Relaxed crystal structures

SrTaO2N (Ima2), relaxed in HSE06:
{"group": "Ima2", "cell": {"a": 5.708, "b": 5.731, "c": 7.967}, "sites": [["Sr", "4b", 0.25, 0.7533, 0.25], ["Ta", "4b", 0.25, 0.2333, -0.0038], ["N", "4a", 0, 0, 0.0139], ["O", "4a", 0, 0, 0.4595], ["O", "4b", 0.25, 0.3022, 0.2392]]}

LaTiO2N (Ima2), relaxed in HSE06:
{"group": "Ima2", "cell": {"a": 5.568, "b": 5.631, "c": 7.761}, "sites": [["La", "4b", 0.25, 0.7574, 0.25], ["Ti", "4b", 0.25, 0.2302, -0.0033], ["N", "4a", 0, 0, 0.0264], ["O", "4a", 0, 0, 0.4459], ["O", "4b", 0.25, 0.3241, 0.2378]]}

CaTaO2N (I212121), relaxed in HSE06:
{"group": "I2_12_12_1", "cell": {"a": 5.651, "b": 7.787, "c": 5.586}, "sites": [["Ca", "4c", 0, 0.25, 0.766], ["Ta", "4a", 0.0175, 0, 0.25], ["N", "4b", 0.25, 0.048, 0], ["O", "4b", 0.25, 0.4486, 0], ["O", "4c", 0, 0.25, 0.3435]]}

Ti2ON2 (C2/c), relaxed in HSE06:
{"group": "C2/c", "cell": {"a": 8.876, "b": 5.026, "c": 5.411, "beta": 122.06}, "sites": [["Ti", "8f", 0.1118, 0.7378, 0.0695], ["O", "4e", 0, 0.9349, 0.25], ["N", "8f", 0.1534, 0.6016, 0.7518]]}

LaTaON2 (Ima2), relaxed in HSE06:
{"group": "Ima2", "cell": {"a": 5.672, "b": 5.729, "c": 8.152}, "sites": [["La", "4b", 0.25, 0.7551, 0.25], ["Ta", "4b", 0.25, 0.2368, 0.0031], ["N", "4a", 0, 0, 0.0243], ["O", "4a", 0, 0, 0.4374], ["N", "4b", 0.25, 0.3282, 0.2327]]}
